Relaxed structures from a DFT study of the aqueous cleavage of the Si-N bond of Si(NH2)F2-NH2 (a cluster model of silicon nitride) by water (helped by H3PO4); 3 further explicit waters

They can include metastable forms and fragments. Learned potentials proposed many of the starting structures.

The reactants' complex (2 F, 15 H, 2 N, 8 O, 1 P and 1 Si atoms, singlet), relaxed in B3LYP-D4 in a continuum of water:
29
pbc="F F F"
N 0.752 1.235 -1.675
Si 2.171 0.637 -0.994
F 3.386 1.541 -1.531
F 2.603 -0.847 -1.446
N 2.03 0.565 0.703
O -0.973 2.498 2.131
O -2.223 0.31 1.725
P -1.456 -0.776 0.902
O -0.04 -0.99 1.565
O -1.345 -0.473 -0.557
O -2.264 -2.071 1.238
O -0.19 -2.532 -1.966
O -1.493 -4.102 -0.155
O -0.161 3.538 -0.218
H -2.222 -4.561 -0.602
H 1.805 1.445 1.174
H 2.792 0.106 1.209
H 0.708 -0.406 1.21
H -0.185 2.323 2.669
H -0.633 2.893 1.282
H -1.714 1.194 1.873
H 0.754 1.524 -2.654
H -0.105 0.715 -1.44
H 0.768 -2.472 -1.833
H -0.558 -1.727 -1.527
H -0.981 -3.651 -0.876
H -1.997 -2.898 0.695
H 0.21 2.798 -0.759
H 0.56 4.182 -0.144

The products' complex (2 F, 15 H, 2 N, 8 O, 1 P and 1 Si atoms, singlet), relaxed in B3LYP-D4 in a continuum of water:
29
pbc="F F F"
N -1.509 1.17 0.442
Si -1.36 -0.06 1.996
F -1.292 -0.961 3.416
F -2.173 1.126 2.796
N 1.488 -2.486 1.197
O 0.951 3.298 -0.551
O 2.097 0.456 -2.917
P 1.26 -0.136 -1.674
O -0.18 0.123 -2.012
O 1.696 -1.535 -1.362
O 1.688 0.769 -0.418
O -2.299 -1.456 -1.49
O 0.3 0.005 1.924
O -2.205 -1.233 1.212
H -1.074 2.077 0.638
H -1.082 0.822 -0.433
H 1.096 -1.668 1.706
H 1.601 -2.195 0.187
H -2.492 1.366 0.231
H 0.232 3.404 -1.195
H 0.841 -3.279 1.266
H 3.055 0.3 -2.857
H 1.649 3.898 -0.859
H 2.393 -2.752 1.597
H -3.051 -1.044 -1.94
H 0.744 0.4 1.146
H -1.509 -0.923 -1.763
H -2.301 -1.226 0.226
H 1.435 1.74 -0.507

An intermediate (2 F, 15 H, 2 N, 8 O, 1 P and 1 Si atoms, singlet), relaxed in B3LYP-D4 in a continuum of water:
29
pbc="F F F"
N -0.177 -2.21 1.303
Si -0.156 -1.324 -0.406
F 0.567 -2.695 -1.094
F -1.695 -1.966 -0.684
N -0.213 -0.502 -2.142
O 1.425 -0.611 -0.099
O -0.868 2.621 0.481
P -0.666 1.277 1.274
O 0.865 1.178 1.677
O -0.926 0.118 0.289
O -1.541 1.287 2.478
O 2.588 1.448 -1.534
O -2.375 -1.276 3.038
O 0.157 2.52 -1.898
H -0.23 -3.226 1.186
H -1.033 -0.807 -2.675
H -0.246 0.527 -2.105
H 0.609 -0.749 -2.701
H 1.327 0.511 1.079
H 2.146 -1.258 -0.064
H -0.458 2.636 -0.449
H 0.663 -2.027 1.86
H -0.988 -1.934 1.889
H 3.165 1.922 -0.916
H 2.218 0.694 -1.014
H -2.155 -0.327 2.88
H -3.241 -1.403 2.622
H 1.117 2.268 -1.815
H 0.121 3.309 -2.459

An intermediate (2 F, 15 H, 2 N, 8 O, 1 P and 1 Si atoms, singlet), relaxed in B3LYP-D4 in a continuum of water:
29
pbc="F F F"
N -1.699 0.919 1.516
Si -0.006 0.646 1.694
F -0.25 -0.993 2.064
F 0.846 0.839 3.078
N 0.325 2.564 1.396
O -0.808 -1.665 -1.89
O 0.332 1.757 -1.57
P 1.453 0.737 -1.051
O 2.732 1.484 -0.929
O 0.926 0.259 0.374
O 1.445 -0.505 -1.928
O -0.251 -3.015 0.192
O -2.085 0.526 -1.256
O 2.322 -2.853 -0.735
H -2.093 1.851 1.631
H 1.328 2.779 1.409
H -0.101 3.151 2.121
H -0.029 2.897 0.492
H -0.691 -2.245 -1.036
H 0.122 -1.207 -1.993
H -0.581 1.373 -1.628
H -2.328 0.223 1.914
H -2.084 0.663 -0.268
H 0.715 -3.074 -0.023
H -0.296 -2.355 0.914
H -2.957 0.793 -1.583
H -1.428 -0.903 -1.657
H 3.012 -2.661 -0.083
H 2.129 -1.987 -1.168

An intermediate (2 F, 15 H, 2 N, 8 O, 1 P and 1 Si atoms, singlet), relaxed in B3LYP-D4 in a continuum of water:
29
pbc="F F F"
N 2.24 1.121 1.2
Si 0.464 1.583 0.696
F 1.001 1.84 -0.814
F 0.508 2.765 1.811
N -1.241 2.22 0.162
O 1.714 -1.057 -2.442
O -0.484 -1.254 -0.902
P -0.463 -1.341 0.603
O 0.765 -2.219 1.101
O -1.69 -1.827 1.302
O -0.126 0.131 1.167
O -4.004 -0.579 0.537
O 2.979 -1.363 -0.093
O -2.551 0.406 -1.658
H 2.596 0.279 0.706
H -1.697 1.623 -0.565
H -1.204 3.173 -0.216
H -1.895 2.25 0.953
H -4.664 -1.261 0.344
H -1.806 -0.23 -1.545
H 0.865 -1.148 -1.934
H 2.91 1.877 1.021
H 2.304 0.911 2.203
H -3.205 -1.075 0.848
H 1.731 -1.809 -3.052
H 2.684 -1.303 -1.04
H -3.198 0.099 -0.983
H 1.641 -1.975 0.678
H 3.823 -1.839 -0.085

An intermediate (2 F, 15 H, 2 N, 8 O, 1 P and 1 Si atoms, singlet), relaxed in B3LYP-D4 in a continuum of water:
29
pbc="F F F"
N -0.919 -1.647 -0.11
Si -0.035 -0.663 -1.495
F 0.767 -2.079 -1.928
F -1.29 -0.984 -2.558
N 0.883 0.279 -2.895
O 1.394 -0.315 -0.394
O -0.536 3.334 -1
P -0.608 2.046 -0.037
O 0.724 1.878 0.681
O -0.796 0.825 -1.006
O -1.824 2.243 0.814
O 0.505 0.152 2.926
O -2.151 -0.122 2.103
O 1.775 -1.859 1.635
H -1.649 -2.238 -0.519
H 1.663 0.85 -2.554
H 1.274 -0.361 -3.594
H 0.25 0.914 -3.393
H 1.293 0.578 0.097
H 1.644 -0.999 0.316
H 0.25 3.356 -1.57
H -0.288 -2.281 0.39
H -3.005 -0.259 2.54
H 0.655 0.837 2.238
H -0.452 -0.045 2.824
H -2.183 0.781 1.696
H -1.385 -1.07 0.613
H 2.687 -1.966 1.945
H 1.357 -1.184 2.237

An intermediate (2 F, 15 H, 2 N, 8 O, 1 P and 1 Si atoms, singlet), relaxed in B3LYP-D4 in a continuum of water:
29
pbc="F F F"
N -1.133 2.384 -0.354
Si -0.454 1.69 1.295
F -0.243 3.217 1.816
F -1.925 1.057 1.589
N 0.099 1.075 3.026
O 2.195 -1.358 1.319
O -1.328 0.008 -2.148
P 0.131 -0.054 -2.827
O 0.475 -1.614 -2.927
O 0.021 0.491 -4.211
O 1.119 0.615 -1.892
O 0.851 -2.777 -0.54
O -1.66 -1.731 -0.191
O 0.745 0.848 0.602
H -0.454 2.984 -0.835
H -1.976 2.953 -0.215
H 0.052 0.053 3.105
H 1.069 1.337 3.235
H -1.38 1.632 -1.02
H 3.128 -1.184 1.122
H -0.478 1.454 3.785
H -1.477 -0.65 -1.398
H 1.429 -2.323 0.133
H -0.808 -2.229 -0.242
H 1.071 -3.72 -0.504
H -2.349 -2.381 -0.395
H 0.68 -2.05 -2.053
H 1.73 -0.506 1.138
H 0.869 0.776 -0.414

An intermediate (2 F, 15 H, 2 N, 8 O, 1 P and 1 Si atoms, singlet), relaxed in B3LYP-D4 in a continuum of water:
29
pbc="F F F"
N 0.033 2.75 0.464
Si -0.044 1.011 1.334
F 1.06 1.617 2.477
F -1.348 1.573 2.271
N -0.082 -0.641 2.336
O -1.334 -2.854 0.72
O -1.017 0.53 -2.401
P 0.362 0.233 -3.096
O 0.616 -1.32 -3.019
O 0.39 0.705 -4.497
O 1.472 0.937 -2.219
O 0.999 -2.154 -0.618
O -1.15 0.394 0.131
O 1.271 0.419 0.325
H -0.409 2.738 -0.46
H 0.996 3.072 0.325
H -0.579 -1.394 1.837
H 0.859 -0.992 2.538
H -0.445 3.471 1.012
H -2.151 -2.657 0.234
H -0.548 -0.521 3.24
H -1.05 0.46 -1.37
H -1.44 -3.765 1.034
H 0.167 -2.475 -0.199
H 1.158 -1.274 -0.2
H -2.079 0.517 0.372
H 0.737 -1.701 -2.072
H 2.143 0.563 0.72
H 1.414 0.758 -1.22
